Relaxed point defects in MgZn3TeS3 (Cm)

Each is one defect in a periodic cell, named by the atoms that it adds and removes. Nearby atoms may have rearranged, and its site needn't be the most stable one. Unless it was free, the lattice is the bulk crystal's, which may come from another functional.

Mg in place of one Te atom (Mg7S18Te5Zn18, charge +1, atomic moments summing to 0.5 μB), loosely relaxed in r2SCAN+rVV10:
48
Lattice="3.9415 -7.9915 5.571 -3.9415 -7.9915 -5.571 7.966 3.9958 -5.6282" pbc="T T T"
Zn 5.812 -6.119 -8.375
Zn 2.061 -5.816 -8.383
Zn 5.862 -1.539 -8.133
S 0.06 -6.002 -7.136
S 3.961 -5.948 -6.993
S 3.978 -2.095 -7.01
Zn -0.584 -7.928 -5.996
Mg 3.628 -8.025 -5.725
Mg 7.752 -4.074 -5.614
Zn 4.124 -4.034 -5.641
Mg -3.5 -8.001 -5.46
S 6.208 -11.985 -4.245
Te 5.93 -7.965 -4.21
Te 2 -4.028 -4.192
Te 6.039 -0.025 -4.214
S 1.758 -8.019 -4.097
S 5.884 -4.011 -4.109
Mg -0.605 -8.011 -3.337
Zn 5.973 -10.161 -2.815
Zn 1.997 -1.894 -2.75
Zn 2.077 -9.889 -2.707
Zn 2.114 -6.153 -2.743
Zn 10.009 -6.086 -2.682
Zn 5.999 -5.858 -2.691
Zn 5.997 -2.141 -2.713
Zn 10 -1.855 -2.676
S -0.007 -10.025 -1.479
S -0.063 -6.099 -1.523
S 3.979 -1.937 -1.478
S 0.101 -13.941 -1.353
S 4.038 -9.937 -1.442
S 4.008 -6.062 -1.403
S 8.009 -5.936 -1.442
S 7.99 -2.066 -1.449
S 0.103 -2.06 -1.344
Mg 3.733 -12.013 -0.187
Zn 0.068 -11.991 -0.074
Zn 4.126 -8.014 -0.089
Mg 7.71 -7.982 -0.137
Mg 3.8 -3.965 -0.142
Zn 8.282 -3.997 -0.113
Zn 0.168 -3.991 -0.049
Te 6.099 -3.966 1.321
S 1.898 -11.954 1.446
S 5.885 -7.999 1.446
Te 2.062 -7.975 1.452
S 1.954 -4.007 1.457
Zn 5.918 -6.08 2.792

Mg in place of one Te atom (Mg7S18Te5Zn18, charge -1, atomic moments summing to 0.5 μB), relaxed in r2SCAN+rVV10:
48
Lattice="3.9415 -7.9915 5.571 -3.9415 -7.9915 -5.571 7.966 3.9958 -5.6282" pbc="T T T"
Zn 5.122 -2.143 -8.819
Zn 5.938 -5.966 -8.46
Zn 2.051 -5.778 -8.402
S 0.1 -6.009 -7.124
S 3.998 -5.922 -7.058
S 3.772 -2.034 -6.91
Zn -0.751 -8.117 -6.17
Mg 3.572 -7.964 -5.741
Zn 4.078 -4.018 -5.684
Mg 7.82 -4.027 -5.711
Mg -3.363 -7.899 -5.337
S 6.163 -11.951 -4.267
Te 5.898 -7.998 -4.227
Te 1.987 -4.078 -4.176
S 5.92 -4.048 -4.217
Te 6.052 -0.011 -4.241
S 1.735 -7.993 -4.069
Mg -0.754 -7.622 -3.581
Zn 5.847 -10.179 -2.757
Zn 6.019 -5.866 -2.75
Zn 6.043 -2.188 -2.818
Zn 1.971 -1.917 -2.751
Zn 1.968 -9.854 -2.691
Zn 10.035 -6.129 -2.669
Zn 10.017 -1.786 -2.695
Zn 2.103 -6.178 -2.627
S 4.054 -2.074 -1.605
S 0.041 -6.067 -1.506
S 7.999 -5.906 -1.455
S 7.983 -2.023 -1.469
S 0.097 -13.908 -1.356
S -0.023 -10.061 -1.431
S 3.93 -9.943 -1.404
S 4.073 -6.077 -1.397
S 0.103 -2.024 -1.313
Zn 0.158 -4.076 -0.171
Mg 3.674 -12.042 -0.146
Zn 4.12 -8.014 -0.058
Mg 7.714 -7.933 -0.124
Mg 3.802 -3.983 -0.139
Zn 8.255 -3.958 -0.134
Zn 0.118 -11.961 -0.045
Te 6.089 -3.947 1.333
S 1.94 -3.971 1.424
S 1.875 -11.952 1.501
Te 2.062 -7.962 1.492
S 5.888 -7.978 1.469
Zn 5.939 -6.064 2.841

Mg in place of one Te atom (Mg7S18Te5Zn18, charge -3, atomic moments summing to 0.4 μB), loosely relaxed in r2SCAN+rVV10:
48
Lattice="3.9415 -7.9915 5.571 -3.9415 -7.9915 -5.571 7.966 3.9958 -5.6282" pbc="T T T"
Zn 1.938 -5.854 -8.31
S 4 -5.937 -7.205
S 4.061 -2.141 -7.194
S 0.075 -6.032 -6.946
Mg 3.602 -7.962 -5.898
Zn 4.016 -4.084 -5.782
Mg -0.026 -4.063 -5.581
Mg 7.886 -3.986 -5.624
Zn -1.592 -7.817 -5.287
S 5.902 -12.022 -4.258
Te 5.935 -8.007 -4.343
S 5.921 -4.102 -4.256
Te 5.974 -0.087 -4.229
S 2.113 -7.982 -3.967
Te 2.162 -3.839 -4
Zn -2.236 -9.743 -3.72
Zn -2.502 -6.231 -3.699
Mg -0.204 -8.016 -3.173
Zn 6.012 -10.167 -2.831
Zn 9.863 -6.227 -2.756
Zn 5.975 -5.924 -2.799
Zn 5.879 -2.277 -2.798
Zn 9.886 -1.772 -2.794
Zn 2.229 -6.049 -2.682
Zn 2.279 -9.838 -2.584
Zn 2.077 -1.087 -1.799
S -0.064 -13.8 -1.496
S 0.195 -9.884 -1.471
S 0.127 -6.116 -1.527
S 7.906 -6.006 -1.461
S 7.921 -2.101 -1.53
S -0.142 -2.174 -1.421
S 4.205 -9.956 -1.319
S 4.146 -6.111 -1.334
S 4.185 -2.004 -1.337
Zn 0.107 -11.864 -0.203
Mg 7.698 -8.141 -0.196
Zn 0.028 -4.144 -0.22
Zn 8.028 -4.017 -0.151
Mg 11.789 -3.985 -0.194
Mg 3.805 -3.998 -0.15
Zn 4.234 -8.025 0.038
S 1.867 -11.901 1.307
S 1.837 -4.093 1.251
Te 2.117 -8.001 1.515
S 5.986 -7.983 1.545
Te 6.018 -3.951 1.465
Zn 5.992 -6.1 2.96

Zn in place of one S atom (Mg6S17Te6Zn19, charge +2), relaxed in r2SCAN+rVV10:
48
Lattice="3.9415 -7.9915 5.571 -3.9415 -7.9915 -5.571 7.966 3.9958 -5.6282" pbc="T T T"
Zn 2.118 -5.831 -8.416
Zn 6.033 -6.203 -8.319
Zn 6.014 -1.8 -8.31
S 0.069 -5.961 -7.163
S 4.053 -5.921 -7.073
S 4.054 -2.097 -7.052
Zn -0.19 -7.988 -6.267
Mg 3.767 -7.976 -5.79
Zn 4.186 -4.011 -5.711
Mg 7.79 -3.999 -5.684
S 6.03 -11.965 -4.216
Te -1.707 -7.988 -4.159
Te 5.927 -7.979 -4.17
Te 2.062 -4.129 -4.234
S 5.922 -4.024 -4.165
Te 6.038 -0.006 -4.232
Zn 1.188 -8.003 -3.904
Zn 6.025 -10.15 -2.765
Zn 6.053 -2.156 -2.816
Zn 1.953 -1.928 -2.833
Zn 9.95 -6.134 -2.722
Zn 6.028 -5.834 -2.723
Zn 9.973 -1.848 -2.711
Zn 2.094 -5.963 -2.457
Zn 2.09 -10.022 -2.448
S 4 -2.026 -1.588
S 7.967 -2.053 -1.463
S 0.08 -13.894 -1.409
S 0.032 -10.055 -1.372
S 4.092 -9.936 -1.366
S 4.078 -6.057 -1.363
S 0.04 -5.942 -1.386
S 7.985 -5.916 -1.436
S 0.074 -2.092 -1.436
Mg 7.744 -8.007 -0.197
Mg 3.715 -12.014 -0.108
Mg 3.778 -3.97 -0.112
Zn 8.173 -3.981 -0.132
Zn 0.084 -12.014 -0.015
Zn 4.127 -7.995 -0.031
Zn 0.179 -3.976 -0.049
S 5.932 -7.995 1.432
Te 6.052 -3.87 1.352
S 1.886 -11.978 1.472
Te 2.054 -7.984 1.465
S 1.956 -4.017 1.463
Zn 5.893 -6.072 2.75
Mg 3.84 -7.998 5.396

Zn in place of one S atom (Mg6S17Te6Zn19, charge +4), loosely relaxed in r2SCAN+rVV10:
48
Lattice="3.9415 -7.9915 5.571 -3.9415 -7.9915 -5.571 7.966 3.9958 -5.6282" pbc="T T T"
Zn 4.71 -1.6 -8.754
Zn 2.026 -5.951 -8.31
Zn 6.034 -6.134 -8.139
S 0.06 -6.073 -6.967
S 4.017 -5.994 -6.999
S 3.711 -2.142 -6.809
Mg 3.912 -8.117 -5.769
Mg 7.844 -11.868 -5.672
Zn 0.204 -8.019 -5.716
Zn 4.096 -4.138 -5.661
Mg 7.685 -4.398 -5.351
Zn 8.151 0.548 -5.25
S 2.024 -8.091 -4.216
Te 6.019 -0.137 -4.177
S 6.003 -12.06 -4.106
Te 6.156 -8.063 -4.144
Te 1.86 -4.138 -3.986
S 5.75 -4.055 -4.038
Te -1.772 -7.747 -3.838
Zn -0.291 -5.625 -3.801
Zn 2.754 -6.363 -2.994
Zn 2.002 -9.902 -2.765
Zn 5.795 -10.263 -2.695
Zn 9.958 -1.817 -2.704
Zn 10.02 -5.984 -2.647
Zn 6.104 -5.902 -2.647
Zn 6.029 -2.203 -2.621
Zn 2.028 -1.836 -2.591
S 3.926 -9.79 -1.463
S 0.083 -13.911 -1.424
S 0.084 -10.038 -1.401
S 8.062 -5.955 -1.416
S 8.029 -2.164 -1.439
S 4.007 -1.949 -1.389
S 4.176 -6.072 -1.321
S 0.085 -1.957 -1.31
Mg 3.705 -11.87 -0.412
Zn 0.162 -11.993 -0.194
Mg 7.705 -7.963 -0.099
Mg 3.822 -3.979 -0.078
Zn 8.174 -4.047 -0.061
Zn 4.18 -8.004 -0.002
Te 2.061 -7.897 1.411
Te 6.075 -4.055 1.416
S 1.987 -11.902 1.49
S 5.916 -8.07 1.51
S 2.032 -3.896 1.564
Zn 5.967 -6.19 2.851

Zn in place of one S atom (Mg6S17Te6Zn19, charge -2), loosely relaxed in r2SCAN+rVV10:
48
Lattice="3.9415 -7.9915 5.571 -3.9415 -7.9915 -5.571 7.966 3.9958 -5.6282" pbc="T T T"
Zn 1.984 -5.838 -8.306
Zn 6.019 -5.945 -8.19
Zn 6.188 -1.8 -7.903
S -0.003 -6.076 -7.031
S 3.961 -5.832 -6.986
S 3.883 -2.07 -6.986
Mg 3.871 -8.005 -5.887
Mg 7.743 -11.801 -5.662
Zn 0.105 -8.08 -5.697
Zn 4.031 -3.949 -5.56
S 2.033 -8.226 -4.382
Te 6.047 -7.987 -4.262
S 6.022 -3.933 -4.329
S 5.825 -11.96 -4.156
Te 6.082 0.056 -4.231
Te -1.918 -7.848 -4.099
Te 1.949 -4.179 -3.984
Zn 6.119 -5.776 -2.875
Zn 1.93 -10 -2.834
Zn 5.925 -2.149 -2.809
Zn 1.943 -1.868 -2.761
Zn 9.961 -1.786 -2.752
Zn 5.893 -10.105 -2.73
Zn 2.116 -6.875 -2.48
S 4.234 -6.164 -1.565
Zn 0.566 -5.375 -1.608
S 3.909 -9.981 -1.47
S 8.037 -5.905 -1.523
S 7.948 -2.117 -1.525
S 3.932 -2.014 -1.491
S 0.061 -13.833 -1.43
S 0.075 -9.974 -1.371
S -0.009 -1.751 -1.432
Mg -0.118 -7.653 -0.566
Mg 3.197 -4.217 -0.416
Mg 7.763 -7.956 -0.204
Mg 3.755 -12.021 -0.087
Zn 0.228 -11.918 -0.057
Zn 4.136 -8.008 -0.135
Zn 7.975 -4.011 -0.116
Zn 0.336 -3.688 -0.046
Te 5.764 -4.084 1.205
Te 1.987 -7.843 1.3
S 5.917 -8.026 1.382
S 1.937 -11.964 1.518
S 1.948 -3.799 1.704
Zn 2.031 -10.01 2.785
Zn 5.927 -6.126 2.767

Zn in place of one S atom (Mg6S17Te6Zn19, charge -4), loosely relaxed in r2SCAN+rVV10:
48
Lattice="3.9415 -7.9915 5.571 -3.9415 -7.9915 -5.571 7.966 3.9958 -5.6282" pbc="T T T"
Zn 1.937 -5.836 -8.334
Zn 6.011 -5.696 -8.048
Zn 6.197 -1.868 -7.866
S -0.04 -6.049 -7.055
S 3.801 -5.819 -6.983
S 3.837 -1.947 -7.032
Zn 5.18 -3.863 -6.329
Mg 3.84 -7.932 -5.875
Zn 0.085 -8.052 -5.73
S 2.005 -8.261 -4.391
Te 6.036 -7.925 -4.283
S 5.823 -11.94 -4.173
Te -1.947 -7.789 -4.214
Te 6.049 -0.013 -4.171
Te 2.01 -4.249 -3.954
S 6.004 -3.952 -4.033
Zn 2.005 -10.065 -2.865
Zn 5.899 -10.058 -2.767
Zn 9.918 -1.726 -2.787
Zn 6.064 -5.795 -2.724
Zn 1.885 -1.977 -2.743
Zn 5.874 -2.188 -2.641
Zn 2.011 -6.917 -2.453
Zn 0.519 -5.245 -1.783
S 0.006 -13.833 -1.452
S 3.947 -10.013 -1.461
S 4.158 -6.237 -1.483
S 8.05 -5.946 -1.45
S 7.971 -2.073 -1.453
S 0.195 -10.025 -1.443
S 3.863 -2.018 -1.416
S -0.065 -1.823 -1.401
Mg -0.139 -7.654 -0.678
Mg 3.092 -4.247 -0.388
Mg 11.65 -3.832 -0.152
Zn 0.225 -11.89 -0.106
Zn 4.071 -8.063 -0.072
Mg 7.738 -7.972 -0.128
Zn 7.985 -4.012 -0.129
Mg 3.82 -12.033 -0.025
Zn 0.338 -3.81 0.045
Te 5.759 -4.134 1.166
Te 1.907 -7.845 1.332
S 1.911 -11.915 1.426
S 5.871 -8.075 1.442
S 1.947 -3.674 1.797
Zn 1.999 -10.047 2.78
Zn 5.884 -6.148 2.787

Zn in place of one S atom (Mg6S17Te6Zn19, charge +1, atomic moments summing to 0.5 μB), relaxed in r2SCAN+rVV10:
48
Lattice="3.9415 -7.9915 5.571 -3.9415 -7.9915 -5.571 7.966 3.9958 -5.6282" pbc="T T T"
Zn 2.084 -5.767 -8.435
Zn 6.018 -1.883 -8.307
S 0.056 -5.929 -7.2
S 4.056 -5.892 -7.142
S 4.019 -2.114 -7.054
Zn 0.283 -7.972 -6.216
Mg 3.609 -7.969 -5.924
Zn 4.116 -4.045 -5.704
Mg 7.763 -4.009 -5.695
S 6.041 -11.931 -4.267
Te -1.572 -7.978 -4.226
Te 5.799 -7.997 -4.219
Te 2.03 -4.233 -4.159
S 5.89 -4.049 -4.185
Te 6.019 0.016 -4.214
Zn 1.448 -7.995 -4.038
Zn 5.978 -10.139 -2.766
Zn 6.009 -2.185 -2.837
Zn 1.94 -1.952 -2.821
Zn 9.97 -1.855 -2.752
Zn -1.901 -10.126 -2.729
Zn 9.923 -6.141 -2.71
Zn 5.977 -5.875 -2.745
Zn 2.07 -9.813 -2.374
Zn 2.063 -6.163 -2.377
S 3.976 -2.024 -1.622
S 7.961 -2.078 -1.527
S 0.064 -13.895 -1.423
S 7.94 -5.923 -1.443
S 0.049 -2.082 -1.43
S 0 -10.095 -1.315
S 4.1 -9.955 -1.3
S 4.086 -6.053 -1.307
S 0.002 -5.913 -1.314
Mg 7.739 -8.017 -0.199
Mg 3.705 -12.047 -0.072
Zn 8.136 -3.968 -0.138
Mg 3.81 -3.933 -0.109
Zn 0.032 -12.04 0.022
Zn 4.164 -7.999 0
Zn 0.17 -3.949 -0.022
Te 2.043 -8.006 1.441
Te 6.051 -3.756 1.412
S 1.848 -12.011 1.506
S 5.951 -7.992 1.461
S 1.969 -3.994 1.458
Zn 5.9 -6.033 2.752
Mg 3.931 -7.987 5.42

Zn in place of one S atom (Mg6S17Te6Zn19, charge +3, atomic moments summing to 0.5 μB), loosely relaxed in r2SCAN+rVV10:
48
Lattice="3.9415 -7.9915 5.571 -3.9415 -7.9915 -5.571 7.966 3.9958 -5.6282" pbc="T T T"
Zn 4.988 -1.783 -8.639
Zn 2.042 -5.924 -8.353
Zn 6.027 -6.123 -8.192
S 0.076 -6.08 -7.046
S 4.015 -5.973 -7.026
S 3.726 -2.134 -6.849
Mg 3.888 -8.061 -5.758
Zn 0.251 -7.963 -5.731
Zn 4.098 -4.129 -5.653
Mg 7.714 -4.294 -5.483
S 2.016 -8.079 -4.192
Te 6.028 -0.108 -4.239
S 5.989 -12.03 -4.138
Te 6.085 -8.026 -4.138
Te 1.932 -4.05 -4.088
S 5.812 -4.021 -4.089
Te -1.758 -7.856 -3.971
Zn -0.149 -5.656 -2.99
Zn 2.5 -6.297 -2.896
Zn 5.784 -10.215 -2.721
Zn 2.003 -9.903 -2.738
Zn 9.978 -6.037 -2.681
Zn 6.05 -5.868 -2.679
Zn 6.019 -2.162 -2.667
Zn 2.063 -1.831 -2.657
Zn 9.962 -1.821 -2.704
S 8.01 -2.117 -1.452
S 0.086 -13.902 -1.417
S 0.069 -10.079 -1.392
S 3.913 -9.912 -1.408
S 4.107 -6.089 -1.352
S 8.026 -5.924 -1.437
S 0.085 -1.973 -1.378
S 4.02 -1.92 -1.408
Mg 3.709 -12.009 -0.257
Zn 0.148 -12.012 -0.101
Mg 7.697 -7.945 -0.138
Mg 3.813 -3.977 -0.123
Zn 8.154 -4.016 -0.084
Mg 11.777 -3.906 -0.131
Zn 4.147 -8.046 -0.039
Zn 0.209 -3.478 0.296
Te 2.049 -7.916 1.42
Te 6.05 -4.026 1.388
S 5.904 -8.036 1.47
S 2.029 -3.924 1.531
S 1.997 -11.986 1.57
Zn 5.962 -6.158 2.824

Zn in place of one S atom (Mg6S17Te6Zn19, charge -1, atomic moments summing to 0.5 μB), loosely relaxed in r2SCAN+rVV10:
48
Lattice="3.9415 -7.9915 5.571 -3.9415 -7.9915 -5.571 7.966 3.9958 -5.6282" pbc="T T T"
Zn 5.986 -6.034 -8.336
Zn 1.985 -5.811 -8.29
Zn 5.921 -1.706 -8.025
S 0.022 -6.05 -6.994
S 3.988 -5.859 -7.03
S 3.835 -2.074 -6.945
Mg 3.857 -8 -5.866
Mg 7.773 -11.825 -5.694
Zn 0.165 -8.018 -5.654
Zn 4.047 -4.003 -5.563
S 2.057 -8.166 -4.307
S 6.026 -3.927 -4.326
S 5.883 -11.959 -4.165
Te 6.037 -7.984 -4.244
Te 6.001 0.067 -4.196
Te -1.901 -7.842 -4.094
Te 1.959 -4.199 -3.948
Zn 6.109 -5.772 -2.873
Zn 1.976 -9.94 -2.786
Zn 5.964 -2.142 -2.806
Zn 5.879 -10.114 -2.737
Zn 1.993 -1.892 -2.727
Zn 2.127 -6.761 -2.412
Zn 0.274 -5.502 -1.748
S 0.022 -13.847 -1.468
S 0.02 -10.033 -1.469
S 4.225 -6.109 -1.499
S 8.027 -5.903 -1.513
S 7.977 -2.089 -1.542
S 3.995 -1.952 -1.462
S 3.935 -9.946 -1.426
S 0.008 -1.818 -1.441
Mg -0.087 -7.787 -0.505
Mg 7.71 -7.939 -0.184
Mg 3.642 -4.072 -0.246
Mg 3.769 -11.997 -0.068
Zn 0.169 -11.928 -0.11
Zn 4.15 -7.987 -0.093
Zn 8.067 -3.985 -0.15
Zn 0.117 -3.75 -0.108
Te 1.996 -7.909 1.313
Te 5.936 -4.064 1.301
S 5.908 -8.028 1.442
S 1.881 -11.945 1.455
S 1.902 -3.881 1.464
Zn 2.016 -10.049 2.799
Zn 5.943 -6.148 2.836
Zn 1.986 -5.791 2.798

Zn in place of one S atom (Mg6S17Te6Zn19, charge -3, atomic moments summing to 0.4 μB), loosely relaxed in r2SCAN+rVV10:
48
Lattice="3.9415 -7.9915 5.571 -3.9415 -7.9915 -5.571 7.966 3.9958 -5.6282" pbc="T T T"
Zn 1.988 -5.824 -8.3
Zn 6.028 -5.908 -8.193
Zn 6.233 -1.791 -7.877
S -0.006 -6.074 -7.035
S 3.973 -5.799 -6.994
S 3.915 -2.006 -7.037
Mg 3.879 -7.976 -5.905
Mg 7.758 -11.808 -5.675
Zn 0.095 -8.086 -5.705
Zn 4.093 -3.861 -5.593
S 2.036 -8.238 -4.412
Te 6.061 -7.975 -4.29
S 5.84 -11.95 -4.161
S 6.014 -3.966 -4.234
Te 6.075 0.048 -4.19
Te -1.911 -7.82 -4.102
Te 2.036 -4.156 -4.054
Zn 1.938 -10.002 -2.842
Zn 6.096 -5.81 -2.816
Zn 5.919 -2.165 -2.766
Zn 1.939 -1.901 -2.767
Zn 9.963 -1.795 -2.771
Zn 5.906 -10.079 -2.74
Zn 2.027 -6.835 -2.538
S 4.192 -6.215 -1.559
Zn 0.501 -5.402 -1.591
S 3.921 -9.99 -1.485
S 8.057 -5.914 -1.503
S 7.959 -2.111 -1.512
S 3.917 -2.036 -1.47
S 0.053 -13.836 -1.438
S 0.086 -9.944 -1.392
S 0.011 -1.777 -1.406
Mg -0.187 -7.633 -0.479
Mg 3.098 -4.272 -0.468
Mg 7.77 -7.95 -0.184
Mg 3.786 -12.019 -0.081
Zn 0.253 -11.879 -0.105
Zn 4.103 -8.032 -0.119
Zn 7.979 -4.012 -0.113
Zn 0.329 -3.747 -0.006
Te 5.751 -4.095 1.191
Te 1.974 -7.88 1.333
S 1.938 -11.943 1.449
S 5.909 -8.038 1.388
S 1.969 -3.789 1.724
Zn 2.064 -10.046 2.788
Zn 5.917 -6.134 2.768

Zn in place of one Te atom (Mg6S18Te5Zn19, charge +2), relaxed in r2SCAN+rVV10:
48
Lattice="3.9415 -7.9915 5.571 -3.9415 -7.9915 -5.571 7.966 3.9958 -5.6282" pbc="T T T"
Zn 2.027 -5.862 -8.35
Zn 5.955 -6.37 -8.171
Zn 5.954 -1.627 -8.183
S 4.016 -2.104 -7.069
S 0.015 -6.056 -7.039
S 4.02 -5.896 -7.047
Zn 0.359 -7.985 -5.895
Mg 3.77 -7.982 -5.718
Zn 4.162 -3.987 -5.65
Mg 7.751 -3.988 -5.683
S 5.997 -11.987 -4.163
Te 5.999 -7.955 -4.185
Te 2.046 -3.988 -4.206
Te 6.015 -0.019 -4.201
S 1.845 -7.989 -4.141
S 5.911 -3.993 -4.123
Zn -1.326 -7.987 -3.726
Zn 5.945 -10.113 -2.777
Zn 9.945 -6.14 -2.752
Zn 1.987 -1.852 -2.76
Zn 2.015 -9.877 -2.739
Zn 2.018 -6.098 -2.737
Zn 5.985 -5.834 -2.703
Zn 5.991 -2.143 -2.724
Zn 9.942 -1.868 -2.737
S -0.004 -10.01 -1.452
S 3.988 -9.904 -1.467
S 3.979 -6.072 -1.456
S -0.003 -5.963 -1.454
S 7.992 -5.928 -1.455
S 0.068 -13.909 -1.398
S 0.059 -2.076 -1.4
S 7.971 -2.051 -1.444
S 3.954 -1.936 -1.437
Mg 11.651 -3.997 -0.263
Mg 3.775 -11.964 -0.181
Mg 7.723 -7.999 -0.185
Mg 3.796 -4.021 -0.153
Zn 0.103 -11.977 -0.064
Zn 4.118 -7.988 -0.108
Zn 0.136 -3.999 -0.057
Zn 8.127 -3.997 -0.119
S 1.928 -12.003 1.413
Te 2.045 -7.992 1.423
S 5.895 -8.006 1.407
S 1.945 -3.993 1.435
Te 6.029 -4 1.373
Zn 5.922 -6.152 2.79

Zn in place of one Te atom (Mg6S18Te5Zn19, charge -2), relaxed in r2SCAN+rVV10:
48
Lattice="3.9415 -7.9915 5.571 -3.9415 -7.9915 -5.571 7.966 3.9958 -5.6282" pbc="T T T"
Zn 2.102 -5.766 -8.332
S 0.084 -5.969 -7.134
S 4.009 -5.984 -6.993
S 3.989 -2.048 -7.008
Zn -0.696 -8.032 -6.132
Mg 7.762 -4.003 -5.844
Zn 4.117 -4.017 -5.727
Mg 3.49 -7.974 -5.642
Mg -3.426 -7.948 -5.455
S 6.217 -11.95 -4.24
Te 5.892 -8.006 -4.21
Te 2.016 -4.041 -4.209
S 5.946 -4.041 -4.212
Te 6.065 0.027 -4.19
S 1.561 -7.999 -4.07
Zn -1.372 -8.003 -3.851
Zn -1.927 -10.023 -2.879
Zn -2.015 -5.979 -2.934
Zn 6.047 -2.183 -2.802
Zn 1.981 -1.904 -2.752
Zn 5.984 -10.15 -2.731
Zn 1.949 -9.814 -2.67
Zn 1.942 -6.168 -2.681
Zn 10.012 -6.07 -2.665
Zn 5.991 -5.869 -2.746
Zn 9.996 -1.875 -2.664
S 4.047 -2.049 -1.587
S 3.987 -9.937 -1.43
S 3.997 -6.072 -1.449
S 0.034 -5.866 -1.363
S 7.983 -5.905 -1.43
S 7.971 -2.033 -1.418
S 0.092 -13.933 -1.344
S 0.047 -10.142 -1.342
S 0.097 -2.008 -1.33
Mg 3.681 -12.017 -0.128
Zn 4.105 -7.998 -0.083
Mg 7.754 -7.992 -0.149
Mg 3.783 -3.993 -0.147
Zn 8.264 -3.968 -0.08
Zn 0.138 -11.998 0.022
Zn 0.239 -3.99 -0.027
Te 6.077 -3.937 1.347
Te 2.013 -7.971 1.437
S 5.896 -7.983 1.431
S 1.909 -11.881 1.531
S 2.003 -4.084 1.495
Zn 5.93 -6.076 2.826

Zn in place of one Te atom (Mg6S18Te5Zn19, charge -4), loosely relaxed in r2SCAN+rVV10:
48
Lattice="3.9415 -7.9915 5.571 -3.9415 -7.9915 -5.571 7.966 3.9958 -5.6282" pbc="T T T"
Zn 5.302 -5.906 -8.813
Zn 5.357 -2.067 -8.841
Zn 1.937 -5.81 -8.314
S 0.003 -6.035 -7.035
S 3.796 -5.978 -6.898
S 3.857 -1.996 -6.906
Mg 3.772 -8.06 -5.685
Zn 4.108 -3.986 -5.687
Zn -0.298 -8.018 -5.548
Mg -3.486 -7.978 -5.13
S 6.024 -4.032 -4.332
S 5.994 -11.97 -4.182
Te 6.076 -8.033 -4.217
Te 6.097 0.031 -4.244
Te 2.066 -3.992 -4.125
S 2.04 -8.026 -4.047
Zn -1.428 -8.003 -3.519
Zn 6.022 -2.195 -2.868
Zn 6.064 -5.838 -2.825
Zn 5.921 -10.166 -2.704
Zn 2.084 -6.181 -2.653
Zn 2.038 -1.839 -2.673
Zn 1.99 -9.849 -2.634
S 8.038 -5.891 -1.49
S 7.985 -2.081 -1.506
S 4.097 -1.96 -1.515
S 0.141 -10.284 -1.384
S 4.013 -9.946 -1.377
S 4.144 -6.032 -1.437
S 0.235 -5.756 -1.384
S 0.072 -14.086 -1.322
S 0.132 -1.88 -1.316
Mg -0.586 -8.005 -0.921
Mg 3.753 -12.028 -0.085
Mg 7.746 -7.907 -0.136
Mg 3.765 -3.953 -0.138
Zn 8.158 -3.98 -0.116
Zn 0.348 -3.913 -0.081
Zn 0.321 -12.088 -0.025
Zn 4.082 -7.978 -0.047
Te 1.871 -7.982 1.252
S 5.901 -7.962 1.447
Te 6.042 -3.977 1.367
S 2.028 -4.052 1.544
S 2.024 -11.907 1.578
Zn 2.157 -9.979 2.869
Zn 5.889 -6.095 2.884
Zn 2.105 -5.972 2.857

Zn in place of one Te atom (Mg6S18Te5Zn19, charge +1, atomic moments summing to 0.5 μB), relaxed in r2SCAN+rVV10:
48
Lattice="3.9415 -7.9915 5.571 -3.9415 -7.9915 -5.571 7.966 3.9958 -5.6282" pbc="T T T"
Zn 2.061 -5.823 -8.362
Zn 5.965 -6.177 -8.136
Zn 5.977 -1.789 -8.129
S 0.055 -6.014 -7.103
S 3.986 -5.927 -6.988
S 3.991 -2.099 -7.021
Zn 0.002 -7.966 -5.865
Mg 3.659 -8.012 -5.696
Mg 7.771 -4.012 -5.71
Zn 4.133 -4.004 -5.637
S 6.106 -11.971 -4.211
S 1.722 -7.994 -4.154
Te 5.95 -7.981 -4.199
Te 2.009 -4.012 -4.202
Te 6.036 0 -4.204
S 5.923 -4.007 -4.147
Zn -1.53 -8.028 -3.912
Zn 5.952 -10.134 -2.768
Zn 2.009 -1.867 -2.775
Zn 1.988 -9.849 -2.746
Zn 9.968 -6.157 -2.744
Zn 2.003 -6.145 -2.738
Zn 5.976 -5.852 -2.724
Zn 6.008 -2.149 -2.748
Zn 9.969 -1.814 -2.732
S 3.976 -9.92 -1.467
S 3.975 -6.069 -1.453
S 7.992 -5.932 -1.47
S 7.988 -2.051 -1.457
S 3.99 -1.95 -1.497
S 0.097 -13.901 -1.419
S 0.038 -10.072 -1.389
S 0.04 -5.943 -1.392
S 0.082 -2.067 -1.402
Mg 3.733 -11.987 -0.177
Mg 7.738 -7.984 -0.17
Mg 3.793 -3.991 -0.165
Zn 4.114 -7.995 -0.11
Zn 8.215 -3.997 -0.137
Zn 0.111 -12.011 -0.024
Zn 0.178 -3.976 -0.036
Te 6.07 -3.962 1.32
Te 2.05 -7.982 1.443
S 5.898 -7.995 1.403
S 1.924 -12.084 1.48
S 1.977 -3.898 1.478
Zn 5.954 -6.104 2.762
Mg 3.957 -7.978 5.424
